Relaxed point defects in BiAsO4 (P21/c)

Each is one defect in a periodic cell, named by the atoms that it adds and removes. Nearby atoms may have rearranged, and its site needn't be the most stable one. Unless it was free, the lattice is the bulk crystal's, which may come from another functional.

Bi in place of one O atom (As12Bi13O47, charge +3), loosely relaxed in r2SCAN:
72
Lattice="-6.7446 7.2107 -0.0114 -1.7758 -7.2107 -6.6616 -4.9688 -7.2107 6.6502" pbc="T T T"
O -8.133 -1.02 -5.93
As -7.44 -2.476 -5.336
O -4.143 -7.216 -4.783
Bi -1.939 -6.461 -4.754
As -5.257 -5.939 -4.637
O -4.41 -4.573 -4.108
O -6.33 -2.175 -4.09
O -6.604 0.694 -3.553
O -6.491 -6.347 -3.486
Bi -1.805 -3.273 -3.431
O -8.692 -0.815 -3.185
O -10.535 -2.623 -2.733
O -8.886 -5.083 -2.62
O -2.257 -5.332 -2.401
O -3.743 -2.633 -2.304
As -9.893 -1.237 -1.972
Bi -6.618 -8.075 -1.941
Bi -6.706 -1.023 -1.877
O -4.357 -7.29 -1.77
As -3.139 -1.094 -1.79
O -4.36 0.047 -1.802
O -6.625 -10.83 -1.707
O -7.174 3.66 -1.708
Bi -11.008 -4.555 -1.553
O -6.659 -3.52 -1.56
As -7.847 -4.71 -1.339
Bi -4.558 -4.684 -1.229
As -7.977 2.263 -1.089
O -8.876 -8.653 -0.8
O -6.924 -6.033 -0.762
O -8.723 -1.427 -0.752
O -6.875 1.081 -0.674
O -2.075 -1.271 -0.513
O -9.004 -11.459 -0.259
O -9.02 -4.347 -0.152
O -11.006 -2.585 -0.224
O -2.403 -4.559 0.072
O -4.487 4.418 0.09
O -4.489 -2.967 0.256
O -6.39 -8.199 0.579
O -11.472 -5.477 0.729
O -6.359 -1.025 0.714
O -4.533 1.53 0.715
As -5.677 -9.786 0.795
O -4.732 -5.777 0.798
Bi -9.356 -9.572 1.183
As -5.671 -2.424 1.39
O -6.857 3.576 1.444
Bi -9.193 -2.672 1.484
O -9.276 -7.213 1.573
Bi -2.499 -2.651 1.587
O -6.872 -3.571 1.665
Bi -6.798 -6.347 1.769
O -9.131 -0.001 1.783
As -10.411 -6 1.939
Bi -6.702 0.963 1.854
As -3.595 -6.08 2.044
O -11.515 -2.404 2.328
O -9.524 -4.71 2.624
O -4.545 -2.039 2.613
O -2.947 -4.652 2.695
O -4.821 -6.586 3.158
O -6.918 -0.709 3.439
O -6.96 -8.142 3.538
O -8.943 -2.536 3.989
O -7.168 -5.233 4.077
As -8.14 -1.15 4.55
Bi -11.499 -0.797 4.91
O -9.318 0.027 4.885
Bi -9.16 -4.713 5.116
As -6.04 -4.756 5.266
O -5.271 -6.135 5.937

Bi in place of one O atom (As12Bi13O47, charge +5), loosely relaxed in r2SCAN:
72
Lattice="-6.7446 7.2107 -0.0114 -1.7758 -7.2107 -6.6616 -4.9688 -7.2107 6.6502" pbc="T T T"
O -8.142 -1.03 -5.89
As -7.449 -2.475 -5.272
O -4.193 -7.257 -4.895
Bi -2.048 -6.459 -4.704
As -5.345 -6.051 -4.624
O -6.303 -2.114 -4.08
O -4.57 -4.672 -3.992
O -6.597 0.764 -3.568
O -6.593 -6.462 -3.5
O -8.712 -0.819 -3.19
O -10.477 -2.669 -2.733
O -8.965 -5.225 -2.585
O -2.264 -5.197 -2.598
O -3.596 -2.755 -2.482
Bi -6.699 -8.251 -2.021
O -4.399 -7.225 -2.019
As -9.952 -1.222 -1.971
O -7.13 3.719 -1.969
Bi -6.775 -0.985 -1.867
As -3.119 -1.232 -1.8
O -6.687 -3.606 -1.726
O -4.347 -0.104 -1.748
O -6.694 -10.842 -1.628
Bi -4.515 -4.659 -1.625
Bi -11.028 -4.497 -1.514
As -7.862 -4.776 -1.36
As -7.964 2.345 -1.286
Bi -4.261 2.414 -1.349
O -8.886 -8.733 -0.774
O -6.845 1.187 -0.812
O -8.774 -1.248 -0.728
O -7.04 -6.08 -0.635
O -2.032 -1.429 -0.539
O -4.438 -9.34 -0.409
O -9.048 -4.178 -0.251
O -9.053 -11.53 -0.171
O -2.355 -4.512 -0.084
O -4.527 4.36 0.131
O -4.48 -2.991 0.175
O -4.604 1.472 0.727
O -4.45 -6.736 0.788
O -11.49 -5.173 0.797
O -6.533 -1.161 0.771
O -6.69 -8.355 0.872
As -5.01 -8.421 0.866
Bi -9.376 -9.587 1.184
As -5.61 -2.47 1.337
O -9.338 -7.158 1.488
Bi -2.437 -2.735 1.479
O -6.858 3.568 1.526
Bi -8.837 -2.676 1.564
O -6.78 -3.677 1.687
Bi -7.261 -6.167 1.947
As -10.463 -5.918 1.909
Bi -6.797 0.958 1.939
O -9 -0.144 2.197
As -3.54 -6.281 2.279
O -11.263 -2.003 2.29
O -9.288 -4.809 2.529
O -2.973 -4.729 2.547
O -4.54 -2.086 2.6
Bi -6.519 -10.289 2.884
O -4.828 -6.476 3.357
O -6.952 -8.138 3.542
O -6.896 -0.78 3.5
O -8.913 -2.577 3.993
O -7.234 -5.294 4.171
As -8.167 -1.176 4.597
O -9.304 0.007 5.047
Bi -11.498 -0.802 5.064
As -6.078 -4.795 5.334
O -5.323 -6.154 6.048

Bi in place of one O atom (As12Bi13O47, charge -1), loosely relaxed in r2SCAN:
72
Lattice="-6.7446 7.2107 -0.0114 -1.7758 -7.2107 -6.6616 -4.9688 -7.2107 6.6502" pbc="T T T"
As -7.556 -2.643 -5.453
Bi -8.52 0.681 -5.037
O -4.108 -7.094 -4.932
As -5.323 -5.959 -4.63
O -6.599 -2.121 -4.169
Bi -2.15 -3.741 -4.123
O -4.707 -4.56 -3.919
O -6.518 -6.523 -3.52
O -6.488 0.73 -3.502
O -8.718 -0.881 -3.204
O -8.915 -5.136 -2.611
O -10.659 -2.575 -2.576
O -4.252 -2.359 -2.52
O -2.336 -5.566 -2.277
As -9.881 -1.175 -1.992
As -3.233 -1.091 -2.017
Bi -6.664 -1.046 -1.968
Bi -6.6 -8.129 -1.884
O -4.388 -7.263 -1.767
O -4.339 0.146 -1.742
O -6.74 3.464 -1.737
O -6.683 -3.528 -1.603
O -6.613 -10.87 -1.473
Bi -11.04 -4.52 -1.49
As -7.832 -4.743 -1.375
Bi -4.394 -4.632 -1.349
As -7.881 2.308 -1.27
O -8.825 -8.561 -0.751
O -6.909 -6.063 -0.814
O -2.176 -1.496 -0.77
O -8.774 -1.403 -0.722
O -6.996 1.003 -0.645
O -9.095 -11.487 -0.23
O -8.972 -4.341 -0.164
O -2.285 -4.304 -0.121
O -4.626 4.28 -0.009
O -10.978 -2.765 0.082
O -4.385 -2.906 0.233
O -6.77 5.754 0.504
O -6.151 -8.051 0.605
O -11.33 -5.791 0.624
O -4.598 -5.693 0.729
O -6.383 -1.119 0.708
O -4.616 1.541 0.744
Bi -9.341 -9.507 1.276
As -5.428 -9.475 1.263
Bi -2.359 -2.608 1.391
Bi -9.028 -2.547 1.405
As -5.572 -2.447 1.386
O -6.721 -3.654 1.62
O -6.896 3.358 1.563
O -9.052 0.12 1.715
O -9.062 -7.097 1.762
Bi -6.744 0.93 1.806
Bi -6.741 -6.168 1.861
As -10.321 -5.973 1.974
As -3.54 -5.99 2.027
O -10.989 -1.739 2.421
O -9.617 -4.539 2.535
O -2.848 -4.569 2.64
O -4.504 -2.079 2.644
O -4.766 -6.399 3.173
O -6.92 -0.766 3.446
O -6.972 -7.889 3.472
O -7.091 -5.097 4.018
O -8.804 -2.609 4.029
As -8.121 -1.167 4.59
Bi -11.673 -1.039 4.648
O -9.375 -0.061 4.821
Bi -9.3 -4.626 5.144
As -6.087 -4.787 5.348
O -5.375 -6.243 5.916

Bi in place of one O atom (As12Bi13O47, charge -3), loosely relaxed in r2SCAN:
72
Lattice="-6.7446 7.2107 -0.0114 -1.7758 -7.2107 -6.6616 -4.9688 -7.2107 6.6502" pbc="T T T"
As -7.542 -2.634 -5.394
O -4.173 -7.074 -5.181
Bi -8.534 0.613 -4.939
As -5.35 -6.076 -4.41
Bi -2.025 -3.732 -4.162
O -6.587 -1.99 -4.165
O -4.785 -4.508 -3.965
O -6.88 -6.455 -3.577
O -6.508 0.734 -3.456
O -8.727 -0.828 -2.982
O -4.757 -6.701 -2.674
O -4.2 -2.342 -2.648
O -4.001 -9.633 -2.466
O -9.033 -5.063 -2.471
O -2.358 -5.435 -2.272
As -3.184 -1.114 -2.058
Bi -6.548 -8.018 -2.023
Bi -6.742 -1.142 -1.971
O -6.661 -3.646 -1.704
O -6.71 3.464 -1.66
O -6.672 -10.871 -1.576
Bi -4.475 -4.663 -1.607
Bi -11.134 -4.392 -1.637
As -9.877 -1.082 -1.621
O -4.228 0.123 -1.649
Bi -4.333 2.478 -1.366
As -7.871 -4.763 -1.288
As -7.888 2.337 -1.222
O -2.114 -1.64 -0.862
O -6.943 -6.109 -0.814
O -8.528 -1.932 -0.768
O -8.841 -8.532 -0.707
O -7.038 0.96 -0.7
O -9.079 -11.499 -0.235
O -2.168 -4.354 0.044
O -8.799 -4.502 0.107
O -4.624 4.249 0.061
O -10.861 -2.822 0.163
O -4.34 -2.785 0.196
O -6.779 5.731 0.538
O -5.956 -7.977 0.586
O -11.339 -5.899 0.646
O -4.653 -5.57 0.691
O -6.379 -1.065 0.728
O -4.633 1.513 0.861
Bi -9.325 -9.562 1.316
As -5.334 -9.432 1.261
Bi -2.336 -2.492 1.321
Bi -8.907 -2.66 1.437
As -5.509 -2.368 1.36
O -9.169 0.119 1.551
O -6.616 -3.599 1.669
Bi -6.805 0.976 1.708
O -6.838 3.391 1.746
Bi -6.753 -6.168 1.825
O -9.07 -7.155 1.851
As -3.578 -5.947 1.946
As -10.336 -6.018 2.003
O -10.949 -1.777 2.496
O -9.636 -4.591 2.594
O -4.441 -1.949 2.608
O -2.885 -4.558 2.664
O -4.779 -6.401 3.117
O -6.926 -7.895 3.437
O -7.001 -0.838 3.411
O -7.122 -5.153 4.021
O -8.812 -2.703 4.151
As -8.124 -1.234 4.622
Bi -11.588 -1.039 4.596
O -9.392 -0.119 4.772
As -6.097 -4.827 5.329
O -5.351 -6.249 5.915

Bi in place of one O atom (As12Bi13O47, charge +2, atomic moments summing to 0.8 μB), loosely relaxed in r2SCAN:
72
Lattice="-6.7446 7.2107 -0.0114 -1.7758 -7.2107 -6.6616 -4.9688 -7.2107 6.6502" pbc="T T T"
O -8.189 -1.027 -5.916
As -7.452 -2.479 -5.353
O -4.172 -7.189 -4.85
Bi -1.952 -6.412 -4.693
As -5.311 -5.947 -4.633
O -6.369 -2.192 -4.085
O -4.483 -4.593 -4.048
O -6.524 -6.41 -3.486
O -6.598 0.668 -3.549
Bi -1.706 -3.061 -3.344
O -8.714 -0.767 -3.117
O -10.494 -2.651 -2.787
O -8.897 -5.104 -2.605
O -2.15 -5.22 -2.498
O -3.906 -2.486 -2.399
Bi -6.634 -8.101 -1.916
As -9.917 -1.291 -1.923
Bi -6.716 -1.07 -1.891
O -4.348 -7.298 -1.778
As -3.225 -1.009 -1.823
O -6.623 -10.825 -1.732
O -4.432 0.135 -1.699
Bi -11.001 -4.549 -1.594
O -6.645 -3.581 -1.554
O -6.682 3.381 -1.593
As -7.846 -4.753 -1.325
Bi -4.484 -4.63 -1.281
As -7.865 2.246 -1.147
O -8.881 -8.667 -0.767
O -6.955 -6.095 -0.759
O -8.695 -1.549 -0.76
O -2.111 -1.301 -0.594
O -7.106 0.862 -0.609
O -10.981 -2.51 -0.316
O -8.967 -11.449 -0.196
O -9.02 -4.379 -0.14
O -2.338 -4.43 -0.076
O -4.489 4.433 0.088
O -4.469 -2.973 0.253
O -6.455 -8.263 0.631
As -5.665 -9.836 0.744
O -4.691 -5.795 0.739
O -11.453 -5.489 0.731
O -6.341 -1.053 0.752
O -4.614 1.585 0.754
Bi -9.316 -9.626 1.263
As -5.645 -2.452 1.406
Bi -9.177 -2.661 1.463
Bi -2.457 -2.647 1.534
O -6.868 3.574 1.476
O -9.245 -7.199 1.616
O -6.854 -3.592 1.658
Bi -6.832 -6.331 1.788
O -9.142 -0.045 1.765
Bi -6.738 0.929 1.847
As -3.597 -6.105 2.01
As -10.404 -6 1.953
O -11.449 -2.407 2.238
O -9.537 -4.702 2.646
O -2.882 -4.688 2.627
O -4.517 -2.079 2.625
O -4.811 -6.576 3.145
O -7.066 -7.923 3.518
O -6.937 -0.724 3.469
O -8.963 -2.519 3.994
O -7.155 -5.156 4.06
As -8.15 -1.155 4.595
O -9.332 0.028 4.912
Bi -11.533 -0.757 4.956
Bi -9.245 -4.616 5.119
As -6.058 -4.725 5.273
O -5.28 -6.108 5.943

Bi in place of one O atom (As12Bi13O47, charge +4, atomic moments summing to 0.8 μB), loosely relaxed in r2SCAN:
72
Lattice="-6.7446 7.2107 -0.0114 -1.7758 -7.2107 -6.6616 -4.9688 -7.2107 6.6502" pbc="T T T"
O -8.173 -1.042 -5.902
As -7.45 -2.485 -5.293
O -4.197 -7.215 -4.987
Bi -2.022 -6.418 -4.714
As -5.357 -6.036 -4.648
O -6.342 -2.156 -4.068
O -4.567 -4.679 -3.98
O -6.589 -6.479 -3.518
O -6.599 0.753 -3.546
O -8.721 -0.77 -3.171
O -10.451 -2.686 -2.787
O -8.977 -5.207 -2.59
O -2.138 -5.049 -2.608
O -3.683 -2.689 -2.528
O -4.381 -7.199 -2.081
Bi -6.697 -8.222 -2.011
As -9.974 -1.235 -2
As -3.196 -1.182 -1.807
Bi -6.799 -1.016 -1.849
O -6.674 -3.642 -1.68
O -6.718 3.529 -1.653
O -6.694 -10.864 -1.627
Bi -4.47 -4.631 -1.63
O -4.442 -0.102 -1.606
Bi -11.033 -4.497 -1.534
As -7.866 -4.807 -1.354
Bi -4.365 2.548 -1.37
As -7.865 2.346 -1.226
O -8.869 -8.731 -0.746
O -7.056 -6.144 -0.695
O -8.831 -1.347 -0.73
O -7.028 0.98 -0.71
O -4.558 -9.305 -0.554
O -2.032 -1.482 -0.625
O -9.046 -4.215 -0.229
O -9.051 -11.519 -0.138
O -2.341 -4.48 -0.103
O -4.522 4.381 0.115
O -4.463 -2.977 0.167
O -4.378 -6.73 0.707
As -4.968 -8.409 0.806
O -11.501 -5.257 0.777
O -6.542 -1.191 0.794
O -4.655 1.555 0.754
O -6.639 -8.301 0.936
Bi -9.326 -9.637 1.228
As -5.586 -2.484 1.35
Bi -2.417 -2.733 1.446
O -6.865 3.56 1.518
O -9.32 -7.152 1.552
Bi -8.8 -2.669 1.564
O -6.723 -3.702 1.711
As -10.461 -5.923 1.929
Bi -6.793 0.945 1.915
Bi -7.24 -6.18 2.033
O -11.119 -2.041 2.138
As -3.537 -6.291 2.238
O -8.979 -0.128 2.178
O -3.015 -4.726 2.539
O -9.348 -4.766 2.563
O -4.51 -2.067 2.594
Bi -6.537 -10.228 2.898
O -4.85 -6.557 3.274
O -7.12 -7.96 3.519
O -6.907 -0.781 3.522
O -8.915 -2.569 4.023
O -7.242 -5.222 4.161
As -8.16 -1.173 4.638
O -9.326 -0.003 5.049
Bi -11.54 -0.841 5.059
As -6.104 -4.788 5.351
O -5.354 -6.176 6.025

Bi in place of one O atom (As12Bi13O47, charge -2, atomic moments summing to 0.8 μB), loosely relaxed in r2SCAN:
72
Lattice="-6.7446 7.2107 -0.0114 -1.7758 -7.2107 -6.6616 -4.9688 -7.2107 6.6502" pbc="T T T"
As -7.549 -2.684 -5.366
O -4.126 -7.105 -5.165
Bi -8.522 0.491 -4.929
Bi -2.321 -3.853 -4.458
As -5.322 -6.104 -4.41
O -6.614 -1.925 -4.175
O -4.747 -4.54 -3.975
O -6.862 -6.418 -3.558
O -6.526 0.78 -3.454
O -8.723 -0.734 -2.936
O -4.732 -6.736 -2.677
O -4.173 -2.393 -2.639
O -3.977 -9.626 -2.48
O -2.329 -5.193 -2.374
O -9.016 -5.1 -2.433
As -3.174 -1.151 -2.051
Bi -6.515 -8.001 -2.03
Bi -6.738 -1.098 -1.904
O -6.654 -3.63 -1.705
O -4.215 0.109 -1.685
O -6.728 3.53 -1.693
O -6.651 -10.898 -1.59
Bi -4.505 -4.652 -1.589
Bi -11.115 -4.406 -1.628
As -9.895 -1.077 -1.608
Bi -4.254 2.464 -1.375
As -7.849 -4.76 -1.268
As -7.876 2.395 -1.233
O -6.874 -6.084 -0.802
O -8.524 -1.928 -0.777
O -2.113 -1.662 -0.844
O -8.876 -8.406 -0.72
O -7.065 0.979 -0.742
O -9.032 -11.492 -0.245
O -8.757 -4.497 0.14
O -2.14 -4.392 0.077
O -4.59 4.222 0.12
O -10.86 -2.814 0.17
O -4.342 -2.842 0.208
O -6.029 -8.063 0.616
O -11.336 -5.827 0.644
O -6.81 5.658 0.561
O -4.638 -5.632 0.694
O -6.364 -1.079 0.687
O -4.593 1.447 0.848
As -5.363 -9.512 1.287
Bi -9.472 -9.259 1.266
Bi -8.898 -2.644 1.442
Bi -2.367 -2.534 1.355
As -5.511 -2.38 1.358
O -9.162 0.078 1.6
O -6.612 -3.6 1.706
Bi -6.785 0.952 1.709
Bi -6.708 -6.188 1.801
O -6.802 3.336 1.823
O -9.095 -7.076 1.868
As -3.567 -5.977 1.967
As -10.366 -5.929 2.019
O -11.008 -1.851 2.531
O -9.643 -4.531 2.628
O -4.429 -1.915 2.579
O -2.899 -4.571 2.674
O -4.789 -6.426 3.116
O -6.924 -7.987 3.414
O -6.985 -0.836 3.373
O -7.139 -5.196 4.033
O -8.796 -2.672 4.183
As -8.133 -1.176 4.577
Bi -11.603 -1.066 4.607
O -9.406 -0.073 4.725
As -6.074 -4.858 5.314
O -5.345 -6.277 5.913

Bi in place of one As atom (As11Bi13O48, charge -2), loosely relaxed in r2SCAN:
72
Lattice="-6.7446 7.2107 -0.0114 -1.7758 -7.2107 -6.6616 -4.9688 -7.2107 6.6502" pbc="T T T"
O -8.288 -1.098 -5.911
Bi -4.302 -2.733 -5.319
As -7.458 -2.449 -5.313
Bi -1.924 -6.278 -4.951
O -4.154 -7.149 -4.889
As -5.415 -6.049 -4.637
O -4.698 -4.616 -4.052
O -6.383 -2.108 -4.043
O -6.512 0.73 -3.495
O -6.543 -6.477 -3.428
O -8.695 -0.751 -3.135
O -2.228 -5.068 -2.699
O -8.912 -5.134 -2.642
O -3.841 -2.608 -2.609
O -10.679 -2.533 -2.541
As -3.095 -1.2 -2.004
As -9.883 -1.143 -1.969
Bi -6.68 -0.92 -1.908
O -4.313 -0.037 -1.87
O -6.693 -10.809 -1.762
O -6.765 3.656 -1.808
O -4.329 -7.191 -1.708
Bi -6.607 -8.242 -1.627
O -6.653 -3.642 -1.608
Bi -4.342 -4.548 -1.478
As -7.859 -4.797 -1.364
As -7.881 2.461 -1.443
Bi -11.117 -4.421 -1.33
O -7.108 1.078 -0.814
O -8.765 -8.776 -0.713
O -7.089 -6.174 -0.698
O -8.812 -1.434 -0.689
O -2.117 -1.446 -0.669
O -9.026 -4.332 -0.206
O -2.311 -4.309 -0.244
O -4.438 -2.872 0.146
O -4.525 4.388 0.145
O -11.118 -2.893 0.265
O -7.261 -11.311 0.705
O -4.656 -5.775 0.736
O -11.439 -5.722 0.709
O -6.422 -1.061 0.739
O -4.691 1.4 0.723
O -6.485 -8.251 0.751
Bi -2.438 -2.607 1.409
Bi -9.189 -2.479 1.426
As -5.613 -2.434 1.353
O -6.731 -3.647 1.617
O -6.84 3.562 1.578
O -9.121 -7.146 1.671
O -9.045 0.134 1.727
Bi -6.775 -6.295 1.802
Bi -5.811 -9.92 1.88
Bi -6.783 0.968 1.924
As -10.334 -6.023 1.968
As -3.562 -5.986 2.019
O -9.633 -4.585 2.544
O -2.815 -4.556 2.532
O -4.477 -2.025 2.545
O -10.854 -1.663 2.656
O -4.705 -6.339 3.258
O -6.856 -8.023 3.467
O -6.877 -0.758 3.519
O -8.736 -2.684 4.063
O -7.111 -5.16 4.248
As -8.047 -1.262 4.65
Bi -11.439 -0.889 4.71
Bi -9.214 -4.705 5.011
O -9.245 -0.113 4.953
As -6.058 -4.677 5.606
O -5.337 -6.201 5.988
O -7.592 -4.34 6.44

Bi in place of one As atom (As11Bi13O48, charge -1, atomic moments summing to 0.9 μB), loosely relaxed in r2SCAN:
72
Lattice="-6.7446 7.2107 -0.0114 -1.7758 -7.2107 -6.6616 -4.9688 -7.2107 6.6502" pbc="T T T"
O -8.227 -1.079 -5.954
Bi -4.243 -2.724 -5.271
As -7.449 -2.458 -5.343
O -4.162 -7.152 -4.889
Bi -1.923 -6.261 -4.836
As -5.421 -6.048 -4.663
O -4.741 -4.612 -4.059
O -6.401 -2.11 -4.06
O -6.567 -6.499 -3.474
O -6.542 0.736 -3.502
O -8.71 -0.757 -3.144
O -2.223 -5.107 -2.664
O -8.926 -5.095 -2.642
O -3.873 -2.617 -2.615
O -10.686 -2.542 -2.547
As -9.889 -1.157 -1.962
As -3.114 -1.204 -2.035
Bi -6.675 -0.951 -1.935
O -4.327 -0.04 -1.886
O -6.728 3.615 -1.791
Bi -6.625 -8.206 -1.722
O -4.334 -7.202 -1.708
O -6.723 -10.83 -1.648
O -6.649 -3.62 -1.605
Bi -4.347 -4.56 -1.463
As -7.845 -4.786 -1.381
As -7.877 2.44 -1.415
Bi -11.084 -4.452 -1.339
O -7.051 -6.164 -0.755
O -7.089 1.067 -0.79
O -8.752 -8.723 -0.686
O -8.789 -1.462 -0.707
O -2.102 -1.435 -0.712
O -8.998 -4.361 -0.185
O -2.305 -4.295 -0.234
O -4.437 -2.855 0.143
O -4.51 4.305 0.134
O -11.06 -2.881 0.225
O -6.44 -8.233 0.709
O -11.464 -5.671 0.725
O -4.656 -5.741 0.732
O -4.683 1.415 0.688
O -6.439 -1.066 0.754
O -7.267 -11.179 1.242
As -5.61 -2.432 1.349
Bi -2.428 -2.613 1.418
Bi -9.101 -2.545 1.403
O -6.86 3.578 1.538
O -6.745 -3.641 1.597
O -9.139 -7.111 1.667
Bi -6.802 -6.3 1.747
O -9.073 0.128 1.736
Bi -5.705 -9.844 1.83
Bi -6.821 0.951 1.903
As -10.351 -5.992 1.972
As -3.58 -5.978 2.023
O -2.82 -4.555 2.548
O -9.678 -4.552 2.58
O -4.501 -2.065 2.575
O -10.788 -1.673 2.717
O -4.736 -6.344 3.249
O -6.884 -8.075 3.402
O -6.91 -0.728 3.531
O -7.194 -5.251 4.062
O -8.666 -2.714 4.085
As -8.05 -1.26 4.688
Bi -11.493 -0.867 4.795
O -9.285 -0.144 4.983
Bi -9.306 -4.64 5.111
As -6.128 -4.79 5.301
O -5.338 -6.139 5.978
O -7.409 -4.344 6.385

As in place of one O atom (As13Bi12O47, charge +1), loosely relaxed in r2SCAN:
72
Lattice="-6.7446 7.2107 -0.0114 -1.7758 -7.2107 -6.6616 -4.9688 -7.2107 6.6502" pbc="T T T"
As -7.42 -2.686 -5.458
Bi -8.421 0.483 -5.094
O -4.059 -7.275 -4.891
As -5.308 -6.16 -4.682
As -2.754 -4.244 -4.505
O -6.483 -1.853 -4.287
O -4.56 -4.737 -4.01
O -6.51 -6.504 -3.503
O -6.512 0.856 -3.475
O -8.674 -0.655 -3.067
O -10.515 -2.589 -2.651
O -8.898 -5.264 -2.579
O -2.295 -4.978 -2.566
O -4.17 -2.476 -2.5
As -9.875 -1.172 -1.964
As -3.227 -1.138 -2.014
Bi -6.663 -0.904 -1.889
O -4.363 0.108 -1.887
Bi -6.606 -8.177 -1.85
O -4.39 -7.279 -1.746
O -6.657 -3.608 -1.688
O -6.7 3.598 -1.717
O -6.53 -10.84 -1.546
Bi -11.005 -4.507 -1.501
As -7.83 -4.781 -1.359
Bi -4.441 -4.522 -1.347
As -7.884 2.461 -1.339
O -8.883 -8.585 -0.768
O -7.099 1.059 -0.784
O -6.952 -6.114 -0.728
O -2.184 -1.473 -0.741
O -8.771 -1.407 -0.689
O -8.975 -4.292 -0.189
O -2.266 -4.353 -0.106
O -11.049 -2.703 0.049
O -4.346 4.181 0.136
O -8.556 -11.368 0.241
O -4.403 -2.926 0.253
O -6.692 5.606 0.432
O -6.441 -8.286 0.68
O -4.627 -5.786 0.723
O -11.399 -5.564 0.687
O -6.379 -1.101 0.698
O -4.519 1.374 0.665
As -5.593 -9.737 1.275
Bi -9.349 -9.239 1.328
Bi -2.386 -2.618 1.422
Bi -9.138 -2.452 1.366
As -5.606 -2.449 1.402
O -9.155 -6.989 1.625
O -6.741 -3.655 1.648
Bi -6.71 -6.276 1.726
O -6.666 3.313 1.716
O -9.101 0.054 1.8
Bi -6.754 0.918 1.875
As -3.573 -6.014 2.047
As -10.365 -5.855 1.99
O -11.2 -1.886 2.434
O -2.852 -4.598 2.622
O -9.559 -4.507 2.612
O -4.479 -2.038 2.61
O -4.816 -6.415 3.175
O -7.011 -8.016 3.421
O -6.936 -0.815 3.431
O -8.989 -2.512 4.067
O -7.19 -4.929 4.345
Bi -11.67 -1.059 4.572
As -8.17 -1.121 4.579
O -9.375 0.02 4.863
Bi -9.358 -4.599 4.998
As -5.971 -4.738 5.495
O -5.295 -6.24 5.933

As in place of one O atom (As13Bi12O47, charge +3), loosely relaxed in r2SCAN:
72
Lattice="-6.7446 7.2107 -0.0114 -1.7758 -7.2107 -6.6616 -4.9688 -7.2107 6.6502" pbc="T T T"
O -8.174 -1.119 -5.984
As -7.344 -2.488 -5.358
O -4.104 -7.189 -4.962
Bi -8.531 0.732 -5.044
As -5.307 -6.068 -4.672
O -6.24 -2.078 -4.148
O -4.59 -4.723 -3.776
As -3.028 -3.84 -3.691
O -6.515 -6.523 -3.552
O -6.572 0.689 -3.591
O -8.697 -0.732 -3.219
O -10.619 -2.573 -2.651
O -8.869 -5.22 -2.631
O -2.203 -5.04 -2.628
O -3.755 -2.783 -2.428
Bi -6.555 -8.246 -1.969
As -9.869 -1.175 -2.043
As -3.069 -1.211 -1.897
Bi -6.677 -0.983 -1.918
O -4.368 -7.26 -1.806
O -4.362 -0.17 -1.791
O -6.712 3.634 -1.71
O -6.612 -10.851 -1.609
O -6.67 -3.572 -1.593
Bi -11.071 -4.496 -1.463
As -7.854 -4.77 -1.362
As -7.836 2.476 -1.273
Bi -4.704 -4.842 -1.043
O -8.861 -8.355 -0.912
O -6.842 -6.037 -0.752
O -8.788 -1.423 -0.762
O -7.052 1.052 -0.834
O -2.033 -1.544 -0.638
O -8.928 -11.353 -0.171
O -9.03 -4.353 -0.193
O -2.287 -4.436 -0.102
O -4.428 4.5 0.013
O -11.136 -2.728 0.074
O -4.436 -3.022 0.279
O -11.44 -5.685 0.635
O -6.277 -1.025 0.654
O -4.519 1.653 0.732
O -6.646 -8.431 0.766
O -4.661 -5.985 0.827
Bi -9.186 -9.249 0.986
Bi -9.179 -2.52 1.338
As -5.615 -9.779 1.384
As -5.634 -2.425 1.384
Bi -2.408 -2.709 1.483
O -6.739 3.549 1.511
O -9.152 -7.043 1.617
O -6.804 -3.602 1.617
O -9.049 0.015 1.817
Bi -6.746 0.966 1.808
Bi -6.786 -6.338 1.881
As -10.393 -5.92 1.952
As -3.547 -6.102 2.124
O -11.181 -1.763 2.417
O -2.852 -4.643 2.616
O -9.667 -4.541 2.598
O -4.497 -2.074 2.613
O -4.798 -6.395 3.276
O -6.881 -0.804 3.287
O -6.935 -8.09 3.486
O -8.875 -2.53 4
O -7.189 -5.146 4.102
As -8.143 -1.058 4.402
Bi -11.537 -1.018 4.617
O -9.361 0.063 4.677
Bi -9.225 -4.503 5.099
As -6.057 -4.779 5.325
O -5.365 -6.21 5.939
